Relaxed surfaces of Ba4Ge3O10 (C2/c)

Miller indices refer to the conventional cell with roughly a = 10.5 Å, b = 5.9 Å, c = 37.3 Å, beta = 96.7°. A slab's termination, or an adsorbate's site, needn't be the most stable one. Unless it was free, the lattice is the bulk crystal's, which may come from another functional.

A (001) slab (16 Ba, 12 Ge and 40 O atoms), relaxed in r2SCAN:
68
Lattice="5.8716 0 0 2.9358 5.273 0 0 0 51.1078" pbc="T T F"
Ba 5.927 0.358 8.106
O 7.21 2.555 8.327
O 4.122 3.3 8.325
O 3.46 0.548 8.808
Ge 2.925 2.197 8.911
Ba 5.741 3.767 10.222
O 0.889 0.421 10.67
O 2.836 2.612 10.728
Ge 1.81 1.491 11.686
O 2.907 0.462 12.656
O 6.672 2.51 12.657
Ba 2.721 4.48 13.032
Ge 2.879 0.817 14.491
O 3.222 2.508 14.695
O 1.311 0.235 14.969
O 7.109 5.06 15.035
Ba 5.873 2.631 15.423
Ba 2.92 4.496 17.153
O 1.688 2.074 17.542
O 4.551 1.607 17.604
O 5.552 4.628 17.897
Ge 2.98 1.043 18.094
Ba 6.075 2.649 19.547
O 2.967 1.425 19.921
O 7.934 4.591 19.949
Ge 4.038 0.389 20.92
O 5.019 1.442 21.89
O 5.88 4.645 21.913
Ba 3.132 3.394 22.282
Ge 5.903 5.006 23.744
O 2.689 1.433 23.961
O 7.44 4.356 24.236
O 4.56 4.037 24.284
Ba 5.853 1.555 24.692
Ba 2.917 3.421 26.416
O 1.624 0.939 26.824
O 4.504 0.62 26.872
O 5.625 3.543 27.147
Ge 5.903 5.244 27.364
Ba 6.068 1.582 28.826
O 2.944 0.332 29.195
O 2.083 3.534 29.218
Ge 6.974 4.588 30.188
O 4.998 0.385 31.159
O 5.902 3.551 31.187
Ba 3.14 2.327 31.56
Ge 5.916 3.933 33.014
O 2.616 0.348 33.211
O 7.487 3.369 33.504
O 4.623 2.902 33.566
Ba 5.856 0.48 33.955
Ba 2.937 2.345 35.685
O 4.247 4.741 36.138
O 7.109 5.19 36.073
O 6.158 2.468 36.413
Ge 5.815 4.159 36.617
Ba 5.657 0.496 38.075
O 3.736 2.466 38.451
O 5.843 4.515 38.452
Ge 4.746 3.485 39.422
O 5.772 2.365 40.38
O 3.825 4.556 40.437
Ba 2.806 1.209 40.886
Ge 5.861 2.779 42.196
O 6.396 4.428 42.299
O 1.186 1.676 42.783
O 4.275 2.421 42.78
Ba 2.991 4.618 43.002

A (110) slab (48 Ba, 36 Ge and 120 O atoms), relaxed in r2SCAN with the first 72 atoms held:
204
Lattice="6.0352 0 0 -3.7894 37.0895 0 0 0 30.8283" pbc="T T F"
O 2.607 5.181 12.685
O 1.681 14.457 12.672
O -1.969 21.757 13.034
O -2.895 31.033 13.022
Ba 2.3 7.929 13.623
Ba 1.348 17.195 13.623
O -2.425 26.019 13.593
Ba 0.394 26.472 13.643
O -3.272 35.294 13.592
Ba -0.556 35.739 13.638
O 5.099 7.515 13.677
O 4.06 16.803 13.702
Ba 1.464 21.322 13.693
Ba 0.516 30.606 13.702
Ba 3.155 2.756 14.058
Ba 2.214 12.041 14.054
O -0.107 23.642 14.155
O -1.054 32.916 14.18
O -0.186 19.334 14.404
Ge -1.503 22.651 14.446
Ge -2.454 31.926 14.443
O 5.14 1.084 14.47
O 4.142 10.331 14.528
O -1.082 28.604 14.489
O 0.957 9.992 14.874
O 2.016 28.853 14.942
O 2.151 32.897 14.928
O 1.932 0.697 14.964
O 4.988 5.067 14.991
O 4.005 14.348 15
O 2.94 19.597 15.018
O 3.109 23.613 14.962
Ge 3.433 25.433 15.221
Ge -3.546 34.711 15.208
Ge 5.29 6.885 15.288
Ge 4.334 16.161 15.299
Ge -1.442 19.761 15.529
Ge -2.399 29.037 15.54
Ge 0.402 1.211 15.62
Ge -0.542 10.489 15.607
O -0.049 16.325 15.811
O -1.114 21.574 15.828
O -2.096 30.855 15.837
O 0.741 3.026 15.9
O 0.875 7.07 15.886
O -0.218 12.309 15.867
O 0.959 35.225 15.864
O 1.934 25.93 15.954
O 3.974 7.318 16.34
O -1.251 25.591 16.3
Ge 5.346 3.996 16.385
Ge 4.394 13.271 16.383
O 3.078 16.588 16.425
O -2.249 34.839 16.358
O 3.946 3.006 16.649
O 2.999 12.28 16.673
Ba 0.677 23.881 16.774
Ba -0.264 33.166 16.77
Ba 2.375 5.316 17.126
Ba 1.427 14.601 17.136
O -1.168 19.119 17.126
Ba 3.447 0.183 17.19
O 0.129 0.628 17.236
Ba 2.497 9.45 17.186
O -0.719 9.903 17.235
Ba 1.544 18.727 17.206
Ba 0.592 27.994 17.205
O -2.207 28.407 17.152
O -0.249 4.889 17.807
O -1.175 14.165 17.794
O 0.284 30.741 18.144
O 1.21 21.465 18.156
O -0.193 31.444 7.932
O 0.63 22.027 7.987
O 1.643 7.558 8.351
O 0.624 16.782 8.356
O 0.353 26.128 8.483
O -0.36 35.509 8.521
Ba -1.793 21.743 8.61
Ba -2.581 30.897 8.603
Ba 2.854 26.541 8.676
Ba 2.158 35.818 8.711
Ba -0.737 8.34 8.806
Ba -1.714 17.705 8.782
Ba 0.062 3.024 9.079
O 2.647 23.847 9.123
O 1.899 33.209 9.082
Ba -0.973 12.387 9.164
Ge 1.164 22.951 9.319
Ge 0.417 32.291 9.275
O 1.842 1.42 9.425
O 2.803 19.636 9.431
O 0.77 10.593 9.537
O 1.952 28.818 9.484
O 3.777 10.326 9.694
O 4.803 1.056 9.765
O 1.537 5.234 9.941
Ge 2.01 7.02 9.943
Ge 1.045 16.28 9.938
O -0.28 19.797 9.901
O -1.125 29.283 9.932
O 0.537 14.468 9.954
O -0.253 23.799 10.035
Ge 0.03 25.643 10.093
O -0.917 33.167 10.118
Ge -0.674 34.994 10.127
Ge 3.247 1.486 10.436
Ge 2.254 10.738 10.443
O 2.744 16.294 10.374
Ge 1.389 20.039 10.373
Ge 0.549 29.363 10.38
O 3.68 7.128 10.471
O 0.963 31.154 10.604
O 3.569 3.347 10.712
O 2.566 12.58 10.673
O 1.626 21.832 10.705
O -1.484 26.19 10.775
O -2.206 35.512 10.81
O 0.775 7.639 11.067
O -0.112 16.86 11.149
O 1.385 25.81 11.203
O 0.69 35.267 11.217
Ge 2.137 4.244 11.306
Ge 1.173 13.524 11.316
O 0.742 3.253 11.63
O -0.19 12.491 11.693
Ba 3.353 24.166 11.699
Ba 2.598 33.407 11.662
Ba 5.224 5.583 12.016
Ba 4.278 14.947 12.003
O 1.649 19.382 12
Ba -2.556 28.375 12.012
O 0.687 28.733 12.025
Ba 0.255 0.426 12.083
O 3.047 0.95 12.079
O 2.189 10.179 12.089
Ba -1.622 19.159 12.121
Ba -0.637 9.772 12.203
Ba -2.507 26.15 18.625
Ba -1.522 16.763 18.707
O 0.702 25.743 18.739
O -0.156 34.972 18.75
Ba -3.399 35.496 18.746
O 2.204 7.19 18.804
Ba -0.588 7.547 18.816
O 1.242 16.54 18.828
Ba -1.387 20.976 18.825
Ba -2.332 30.339 18.813
Ba -0.462 11.757 19.129
O 3.082 23.431 19.136
Ba 0.293 2.515 19.166
O 2.15 32.669 19.198
Ge 1.718 22.399 19.512
Ge 0.754 31.679 19.523
O 2.201 0.656 19.611
O 1.507 10.112 19.626
O 3.003 19.062 19.679
O 2.116 28.283 19.762
O 5.097 0.41 20.019
O 4.375 9.732 20.053
O 1.266 14.091 20.124
O -0.678 32.575 20.116
O 1.928 4.768 20.224
O 0.325 23.343 20.156
Ge 2.342 6.559 20.448
Ge 0.638 25.184 20.386
O -0.789 28.794 20.358
Ge -0.356 34.437 20.392
Ge 1.502 15.883 20.455
O 0.147 19.628 20.454
Ge 3.566 0.928 20.702
O 3.809 2.755 20.711
Ge 2.862 10.279 20.735
O 3.144 12.124 20.794
O 4.017 6.639 20.896
O 3.171 16.126 20.927
Ge 1.846 19.642 20.891
O 2.355 21.454 20.875
Ge 0.881 28.902 20.886
O 1.354 30.689 20.887
O -0.886 25.596 21.134
O -1.911 34.866 21.064
O 0.94 7.104 21.344
O 2.121 25.329 21.292
O 0.089 16.287 21.398
O 1.049 34.502 21.403
Ge 1.728 12.971 21.51
Ge 2.474 3.631 21.553
O 0.993 2.713 21.746
O 0.244 12.075 21.705
Ba -2.171 23.535 21.664
Ba -3.206 32.899 21.749
Ba -1.43 18.217 22.046
Ba -2.407 27.582 22.023
Ba 0.733 0.104 22.117
Ba 5.472 5.025 22.225
Ba 0.037 9.381 22.152
Ba -1.351 14.179 22.218
O 3.251 0.414 22.308
O 2.539 9.795 22.345
O 2.267 19.14 22.472
O 1.249 28.364 22.478
O 2.261 13.895 22.841
O 3.084 4.478 22.896

A (100) slab (32 Ba, 24 Ge and 80 O atoms), relaxed in r2SCAN with the first 56 atoms held:
136
Lattice="5.8716 0 0 0 37.2825 0 0 0 25.2287" pbc="T T F"
O 1.624 0.002 10.826
O 4.248 18.643 10.826
O 5.855 6.987 10.891
O 4.297 9.33 10.912
O 5.83 16.32 10.916
O 0.017 25.629 10.891
O 1.574 27.971 10.912
O 0.042 34.961 10.916
O 3.8 5.043 11.167
O 1.306 9.412 11.22
O 3.779 14.365 11.155
O 2.072 23.684 11.167
O 4.566 28.053 11.22
O 2.093 33.007 11.155
O 4.632 0.116 11.286
O 1.239 18.757 11.286
O 0.314 3.009 11.367
O 0.237 12.311 11.384
O 5.558 21.651 11.367
O 5.634 30.952 11.384
Ba 2.945 2.285 11.585
Ba 2.947 11.601 11.59
Ba 2.927 20.927 11.585
Ba 2.925 30.242 11.59
Ba 2.734 7.501 12.092
Ba 2.726 16.834 12.087
Ba 3.138 26.142 12.092
Ba 3.145 35.475 12.087
Ba 5.662 4.875 13.142
Ba 5.67 14.208 13.137
Ba 0.21 23.516 13.142
Ba 0.202 32.849 13.137
Ba 5.863 0.782 13.643
Ba 0.011 10.107 13.638
Ba 0.009 19.423 13.643
Ba 5.86 28.749 13.638
O 3.173 9.398 13.844
O 2.698 28.039 13.844
O 2.622 0.058 13.862
O 4.175 2.951 13.943
O 3.25 18.699 13.862
O 1.697 21.592 13.943
O 4.241 12.297 14.009
O 1.63 30.938 14.009
O 0.843 7.343 14.074
O 0.864 16.665 14.062
O 5.029 25.984 14.074
O 5.008 35.306 14.062
O 2.894 5.388 14.313
O 1.361 12.379 14.317
O 2.919 14.721 14.338
O 2.977 24.03 14.313
O 4.51 31.02 14.317
O 2.953 33.362 14.338
O 1.312 3.065 14.403
O 4.56 21.707 14.403
Ba 2.567 4.461 8.314
Ba 2.584 13.789 8.292
Ba 3.305 23.102 8.314
Ba 3.288 32.43 8.292
Ba 2.919 0.104 8.579
O 0.278 8.769 8.615
Ba 2.849 9.427 8.649
O 0.376 18.097 8.635
Ba 2.952 18.746 8.579
O 5.594 27.41 8.615
Ba 3.022 28.068 8.649
O 5.496 36.739 8.635
O 1.284 2.391 8.764
O 4.587 21.032 8.764
O 1.344 11.732 8.857
O 4.528 30.374 8.857
O 3.609 6.765 8.992
O 3.649 16.08 8.951
O 2.263 25.406 8.992
O 2.222 34.721 8.951
O 5.788 4.764 9.07
O 4.188 11.844 9.129
O 5.821 14.096 9.096
O 0.084 23.406 9.07
O 1.684 30.485 9.129
O 0.05 32.737 9.096
O 4.161 2.515 9.188
O 1.711 21.156 9.188
Ge 5.779 2.974 9.658
Ge 5.783 12.304 9.667
Ge 0.093 21.615 9.658
Ge 0.089 30.945 9.667
Ge 4.766 5.923 9.981
Ge 4.77 15.245 9.984
Ge 1.105 24.564 9.981
Ge 1.101 33.886 9.984
Ge 5.836 8.759 10.297
Ge 5.832 18.09 10.296
Ge 0.036 27.4 10.297
Ge 0.039 36.732 10.296
Ge 2.897 3.618 14.933
Ge 2.9 12.949 14.932
Ge 2.975 22.259 14.933
Ge 2.971 31.59 14.932
Ge 1.834 6.464 15.244
Ge 1.831 15.785 15.248
Ge 4.037 25.105 15.244
Ge 4.041 34.427 15.248
Ge 3.028 0.093 15.57
Ge 2.847 9.404 15.562
Ge 2.843 18.734 15.57
Ge 3.025 28.046 15.562
O 4.646 0.552 16.041
O 1.225 19.193 16.041
O 2.885 7.613 16.133
O 1.252 9.864 16.1
O 2.986 26.254 16.133
O 4.619 28.506 16.1
O 0.673 14.944 16.237
O 2.852 16.944 16.159
O 5.199 33.585 16.237
O 3.02 35.585 16.159
O 0.713 5.628 16.278
O 5.158 24.27 16.278
O 4.28 9.976 16.372
O 1.592 28.617 16.372
O 1.651 0.676 16.464
O 4.22 19.318 16.464
Ba 0.016 2.963 16.649
O 3.312 3.611 16.593
Ba 5.785 12.281 16.579
O 3.214 12.94 16.614
Ba 5.855 21.604 16.649
O 2.56 22.252 16.593
Ba 0.086 30.922 16.579
O 2.658 31.581 16.614
Ba 5.52 7.92 16.937
Ba 5.503 17.248 16.915
Ba 0.352 26.561 16.937
Ba 0.369 35.889 16.915

A (001) slab (16 Ba, 12 Ge and 40 O atoms), relaxed in r2SCAN:
68
Lattice="5.8716 0 0 2.9358 5.273 0 0 0 51.0965" pbc="T T F"
Ba 5.808 3.627 8.101
O 1.588 0.55 8.317
O 4.677 1.299 8.328
O 2.4 3.82 8.811
Ge 5.876 0.195 8.911
Ba 3.052 1.764 10.219
O 5.981 0.614 10.724
O 4.969 3.682 10.664
Ge 4.059 4.757 11.685
O 2.944 3.742 12.648
O 2.146 0.487 12.66
Ba 6.063 2.464 13.024
Ge 2.971 4.077 14.487
O 5.662 0.508 14.716
O 7.489 3.123 15.017
O 4.497 3.399 14.972
Ba 2.923 0.622 15.429
Ba 5.858 2.476 17.15
O 4.511 4.945 17.605
O 7.502 5.266 17.56
O 2.696 2.597 17.875
Ge 2.973 4.297 18.096
Ba 3.137 0.636 19.559
O 5.026 2.586 19.948
O 2.95 4.655 19.928
Ge 4.046 3.638 20.92
O 2.976 2.599 21.918
O 5.006 4.708 21.891
Ba 6.082 1.378 22.29
Ge 2.987 2.983 23.744
O 2.621 4.671 23.936
O 4.559 2.421 24.234
O 1.696 1.95 24.296
Ba 5.862 4.805 24.681
Ba 5.881 1.404 26.415
O 4.175 4.258 26.801
O 7.184 3.787 26.862
O 3.251 1.538 27.16
Ge 2.884 3.226 27.352
Ba 5.661 4.831 28.806
O 0.866 1.501 29.205
O 2.896 3.61 29.179
Ge 1.826 2.571 30.177
O 6.717 3.623 31.148
O 2.921 1.554 31.168
Ba 5.67 0.3 31.538
Ge 2.899 1.912 33
O 3.175 3.612 33.221
O 4.241 0.942 33.536
O 1.361 1.264 33.491
Ba 5.885 3.733 33.947
Ba 5.884 0.313 35.667
O 7.247 2.81 36.124
O 4.255 3.086 36.08
O 3.146 0.428 36.38
Ge 2.901 2.132 36.609
Ba 5.68 3.745 38.072
O 0.79 0.448 38.436
O 2.927 2.467 38.448
Ge 1.813 1.452 39.412
O 2.827 0.321 40.372
O 6.774 2.526 40.432
Ba 2.82 4.445 40.878
Ge 2.931 0.741 42.186
O 3.472 2.389 42.286
O 1.348 0.386 42.779
O 7.066 4.91 42.769
Ba 5.935 2.582 42.995

A (10-2) slab (48 Ba, 36 Ge and 120 O atoms), relaxed in r2SCAN with the first 108 atoms held:
204
Lattice="5.8716 0 0 0 40.6436 0 0 0 31.2782" pbc="T T F"
O 5.855 4.475 12.169
O 2.894 14.633 12.197
O 0.017 24.797 12.169
O 2.977 34.955 12.197
Ge 5.833 6.292 12.598
Ge 2.884 16.456 12.602
Ge 0.038 26.614 12.598
Ge 2.988 36.777 12.602
O 1.697 19.765 12.704
O 4.175 40.087 12.704
O 1.306 9.591 12.773
O 4.566 29.913 12.773
Ba 5.662 1.504 13.01
Ba 2.734 11.678 13.012
Ba 0.21 21.826 13.01
Ba 3.138 32 13.012
O 4.297 9.503 13.08
O 1.574 29.825 13.08
O 4.56 19.626 13.157
O 1.312 39.947 13.157
O 1.312 16.67 13.317
O 4.56 36.992 13.317
O 4.297 6.471 13.394
O 1.574 26.793 13.394
Ba 2.734 4.296 13.463
Ba 5.662 14.47 13.465
Ba 3.138 24.618 13.463
Ba 0.21 34.792 13.465
O 1.306 6.383 13.701
O 4.566 26.705 13.701
O 4.175 16.531 13.77
O 1.697 36.853 13.77
Ge 5.833 9.682 13.876
Ge 2.988 19.841 13.872
Ge 0.038 30.004 13.876
Ge 2.884 40.162 13.872
O 2.894 1.341 14.277
O 5.855 11.499 14.305
O 2.977 21.663 14.277
O 0.017 31.821 14.305
O 0.843 3.139 15.08
Ba 2.947 8.068 15.146
O 3.8 13.308 15.07
Ba 5.863 18.236 15.145
O 5.029 23.461 15.08
Ba 2.925 28.39 15.146
O 2.072 33.63 15.07
Ba 0.009 38.558 15.145
O 0.237 8.782 15.336
O 2.622 18.969 15.331
O 5.634 29.104 15.336
O 3.25 39.291 15.331
Ge 1.824 1.82 15.636
Ge 4.76 11.981 15.642
Ge 4.048 22.142 15.636
Ge 1.112 32.303 15.642
O 3.173 5.018 15.942
O 0.314 15.153 15.948
O 2.698 25.34 15.942
O 5.558 35.475 15.948
Ba 0.011 5.733 16.132
Ba 2.945 15.887 16.133
Ba 5.86 26.054 16.132
Ba 2.927 36.208 16.133
O 0.864 0.493 16.208
O 3.779 10.661 16.198
O 5.008 20.815 16.208
O 2.093 30.983 16.198
O 2.919 2.301 16.973
O 5.83 12.46 17.001
O 2.953 22.623 16.973
O 0.042 32.781 17.001
Ge 2.898 4.118 17.402
Ge 5.819 14.282 17.406
Ge 2.974 24.44 17.402
Ge 0.052 34.604 17.406
O 4.632 17.591 17.508
O 1.239 37.913 17.508
O 4.241 7.418 17.577
O 1.63 27.739 17.577
Ba 5.67 9.505 17.816
Ba 3.145 19.652 17.814
Ba 0.202 29.826 17.816
Ba 2.726 39.974 17.814
O 1.361 7.329 17.884
O 4.51 27.651 17.884
O 1.624 17.452 17.961
O 4.248 37.774 17.961
O 4.248 14.497 18.121
O 1.624 34.819 18.121
O 1.361 4.298 18.198
O 4.51 24.619 18.198
Ba 5.67 2.122 18.267
Ba 2.726 12.296 18.269
Ba 0.202 22.444 18.267
Ba 3.145 32.618 18.269
O 4.241 4.209 18.505
O 1.63 24.531 18.505
O 1.239 14.357 18.574
O 4.632 34.679 18.574
Ge 2.898 7.509 18.681
Ge 0.052 17.667 18.676
Ge 2.974 27.83 18.681
Ge 5.819 37.989 18.676
O 2.919 9.325 19.109
O 0.042 19.489 19.081
O 2.953 29.647 19.109
O 5.83 39.811 19.081
O 1.429 1.242 8.324
O 4.443 21.564 8.324
Ba 2.652 3.368 8.444
O 4.391 11.351 8.354
Ba 3.22 23.69 8.444
O 1.481 31.672 8.354
O 4.241 1.386 8.501
O 1.331 11.556 8.506
Ba 5.587 13.499 8.455
O 1.63 21.708 8.501
O 4.541 31.878 8.506
Ba 0.285 33.821 8.455
Ge 5.82 1.417 9.186
Ge 2.905 11.534 9.203
Ge 0.051 21.739 9.186
Ge 2.967 31.856 9.203
O 0.167 3.208 9.697
O 5.705 23.53 9.697
O 3.16 13.303 9.776
O 2.712 33.624 9.776
O 0.875 15.273 10.096
O 4.996 35.595 10.096
O 3.75 5.133 10.154
O 2.122 25.455 10.154
Ba 2.923 0.042 10.377
Ba 0.03 10.169 10.405
Ba 2.948 20.364 10.377
Ba 5.842 30.491 10.405
O 2.972 10.396 10.547
O 2.899 30.718 10.547
O 0.07 0.305 10.552
O 5.802 20.627 10.552
Ge 4.828 3.948 10.791
Ge 1.91 14.085 10.794
Ge 1.044 24.27 10.791
Ge 3.962 34.407 10.794
O 0.178 7.293 11.194
O 3.218 17.442 11.208
O 5.694 27.615 11.194
O 2.654 37.763 11.208
O 3.832 2.622 11.398
Ba 2.937 7.784 11.435
O 0.886 12.783 11.407
Ba 0.007 17.969 11.403
O 2.04 22.944 11.398
Ba 2.934 28.106 11.435
O 4.986 33.105 11.407
Ba 5.865 38.291 11.403
Ba 0.001 6.017 19.843
Ba 5.87 26.338 19.843
O 3.822 1.018 19.871
O 0.896 11.178 19.88
Ba 2.929 16.153 19.875
O 2.05 21.34 19.871
O 4.975 31.5 19.88
Ba 2.943 36.475 19.875
O 3.114 6.507 20.085
O 5.589 16.681 20.07
O 2.758 26.829 20.085
O 0.282 37.002 20.07
Ge 1.892 9.853 20.487
Ge 1.026 20.037 20.484
Ge 3.98 30.174 20.487
Ge 4.845 40.359 20.484
O 0.036 3.405 20.731
O 3.005 13.496 20.727
O 5.835 23.726 20.731
O 2.866 33.817 20.727
Ba 2.966 3.632 20.873
Ba 5.859 13.759 20.902
Ba 2.906 23.953 20.873
Ba 0.012 34.081 20.902
O 0.814 8.667 21.125
O 5.058 28.989 21.125
O 2.06 18.849 21.182
O 3.811 39.171 21.182
O 0.224 0.498 21.502
O 5.648 20.82 21.502
O 3.103 10.593 21.581
O 2.769 30.915 21.581
Ge 5.841 2.267 22.075
Ge 2.885 12.383 22.092
Ge 0.031 22.589 22.075
Ge 2.987 32.705 22.092
Ba 2.651 0.301 22.823
O 4.266 2.245 22.772
Ba 5.588 10.432 22.834
O 1.305 12.414 22.778
Ba 3.22 20.623 22.823
O 1.605 22.566 22.772
Ba 0.284 30.754 22.834
O 4.566 32.736 22.778
O 1.455 2.45 22.924
O 4.417 22.772 22.924
O 4.365 12.559 22.954
O 1.507 32.88 22.954

A (111) slab (48 Ba, 36 Ge and 120 O atoms), relaxed in r2SCAN with the first 136 atoms held:
204
Lattice="6.0352 0 0 -0.9332 37.7305 0 0 0 34.5897" pbc="T T F"
O 3.815 34.431 12.532
O 4.988 3.687 12.608
Ba 2.214 10.724 12.627
Ge -0.532 37.512 12.708
O 4.142 8.966 12.864
O 4.06 15.49 12.924
Ba 1.348 15.889 12.899
O 4.067 20.488 12.935
Ba 3.448 27.085 12.879
O 0.649 27.502 12.882
O 0.608 33.982 12.969
Ge 5.29 5.448 13.149
Ba 2.593 32.269 13.15
O 0.741 1.541 13.232
O 0.957 8.582 13.16
Ba 1.464 19.967 13.528
Ge 5.346 2.437 13.844
O 0.875 5.55 13.767
O 4.005 12.881 13.877
O 3.946 1.42 13.97
Ge 5.494 8.975 13.954
O -0.186 17.902 13.963
O 3.611 24.635 14.067
Ba 2.514 36.28 14.124
O 3.974 5.734 14.25
Ba 0.394 25.077 14.178
O 3.14 29.68 14.182
O -0.805 36.715 14.23
O -0.107 22.204 14.302
Ge 4.334 14.636 14.419
O -0.218 10.743 14.458
Ge 4.533 21.182 14.454
O 2.94 18.079 14.607
Ba 2.375 3.644 14.757
Ba 0.516 29.165 14.798
O -0.049 14.73 14.948
Ge 4.394 11.626 15.101
Ge 4.593 18.172 15.136
O 3.109 22.066 15.097
O 2.999 10.605 15.253
O 4.953 27.075 15.305
O 2.763 33.824 15.325
O 5.786 3.129 15.373
Ba 2.497 7.732 15.377
Ba -0.556 34.259 15.431
O 5.316 8.174 15.488
O 3.078 14.907 15.592
Ge 3.433 23.834 15.601
O 4.981 31.388 15.585
O 4.921 19.928 15.678
Ge 3.581 30.372 15.711
O 2.016 27.259 15.788
Ba 1.427 12.841 16.027
O 2.151 31.268 16.323
Ba 0.299 0.54 16.405
O 1.934 24.226 16.395
Ge 3.636 27.361 16.406
O 4.86 12.321 16.62
O 4.867 17.319 16.631
O 1.35 36.557 16.586
O 2.243 5.307 16.673
Ba 5.479 5.723 16.676
Ba 1.544 16.92 16.656
O 4.785 23.843 16.691
Ge 2.49 33.027 16.847
Ba 0.677 22.084 16.928
O 3.939 29.122 16.947
O 4.178 36.108 17.023
O 2.131 2.702 17.643
O 0.959 33.447 17.567
Ba 5.393 9.74 17.661
Ge 2.647 36.528 17.743
O 1.286 7.981 17.899
Ba 4.527 14.904 17.934
Ba 0.592 26.101 17.914
O 3.828 26.517 17.917
O 1.203 14.505 17.959
O 1.21 19.504 17.97
O 3.787 32.997 18.004
Ge 2.434 4.463 18.184
O 4.136 7.598 18.195
Ba -0.264 31.285 18.185
O 3.92 0.557 18.267
Ba 4.643 18.983 18.563
O 4.054 4.565 18.801
Ge 2.489 1.452 18.878
O 1.149 11.896 18.912
O 1.09 0.436 19.005
Ge 2.637 7.991 18.989
O 2.993 16.917 18.997
O 0.754 23.65 19.102
Ba 3.573 24.093 19.213
O 0.284 28.695 19.216
Ba -0.342 35.296 19.158
O 1.117 4.749 19.284
O 3.072 21.219 19.336
O 2.374 35.73 19.265
O 2.961 9.759 19.493
Ge 1.477 13.652 19.454
Ge 1.676 20.198 19.489
O 0.084 17.095 19.642
Ba 5.554 2.659 19.792
Ba 3.695 28.18 19.832
O 3.13 13.745 19.983
Ge 1.538 10.642 20.135
O 0.253 21.081 20.131
Ge 1.737 17.188 20.171
O 0.142 9.621 20.288
O 2.097 26.09 20.34
O 2.93 2.144 20.408
Ba 5.676 6.747 20.412
O -0.093 32.84 20.36
O 2.46 7.189 20.523
Ba 2.623 33.274 20.466
O 0.221 13.922 20.627
Ge 0.577 22.849 20.636
O 2.125 30.404 20.619
O 2.065 18.944 20.713
Ge 0.725 29.388 20.746
O 5.195 26.275 20.823
Ba 4.606 11.857 21.062
O 5.113 23.242 21.429
Ge 0.78 26.377 21.441
O -0.706 30.283 21.358
Ba 2.544 37.286 21.44
O 4.529 35.573 21.621
O 5.421 4.322 21.708
Ba 2.622 4.739 21.711
O 2.004 11.336 21.655
Ba 4.723 15.935 21.691
O 2.011 16.335 21.665
O 1.928 22.859 21.726
Ge -0.367 32.043 21.882
Ba 3.856 21.1 21.963
O 1.083 28.137 21.982
O 1.322 35.123 22.057
O 0.7 21.216 8.123
Ba 4.292 20.639 8.421
O 0.506 25.36 9.042
O -0.209 30.707 9.169
O 2.856 18.683 9.302
Ba 2.99 25.763 9.345
O 2.77 22.845 9.401
Ge 1.247 22.005 9.533
O -0.256 18.826 9.662
Ba 3.426 30.072 9.807
Ge 1.391 19.008 10.146
O -0.352 34.727 10.31
O -0.075 22.876 10.375
O 1.943 27.927 10.389
Ba 2.136 34.928 10.501
Ge 0.205 24.691 10.59
Ge 0.378 31.376 10.618
O 1.843 32.344 10.565
O 1.604 20.712 10.818
O 4.883 28.278 10.857
Ge 0.519 28.324 11.328
O 4.745 25.151 11.378
Ba 3.261 1.428 11.479
O 5.037 32.163 11.496
Ba 4.324 18.074 11.591
O 4.139 37.62 11.642
O 4.966 6.259 11.656
O 1.547 18.023 11.653
O 1.593 24.797 11.677
O 0.898 30.089 11.8
Ge -0.704 33.948 11.8
Ba 3.513 22.999 11.895
Ba 2.538 6.746 11.999
O 1.029 37.153 11.992
Ba 3.533 25.078 22.59
O 4.108 32.402 22.598
Ba 2.557 8.826 22.695
O 5.172 1.735 22.79
Ge -0.194 35.607 22.79
O 4.478 7.027 22.913
O 4.523 13.801 22.937
O 1.104 25.566 22.934
O 0.998 31.935 22.948
Ba 1.747 13.75 22.999
Ba 2.809 30.396 23.111
O 0.1 37.392 23.094
O 1.325 6.673 23.212
Ge 5.551 3.5 23.262
O 1.187 3.546 23.733
O 4.466 11.112 23.772
Ge 5.692 0.448 23.972
Ge -0.17 7.134 24
O 3.294 37.211 24.025
Ba 3.001 34.627 24.088
O 4.127 3.897 24.2
O 0.11 8.948 24.215
O -0.546 34.827 24.28
Ge 4.679 12.817 24.444
Ba 2.644 1.752 24.783
O 0.291 12.998 24.928
Ge 4.824 9.819 25.057
Ba 3.08 6.061 25.245
O 3.3 8.98 25.189
O 3.214 13.141 25.288
O 0.244 1.117 25.421
O 5.565 6.464 25.548
Ba 1.778 11.186 26.169
O 5.37 10.608 26.467
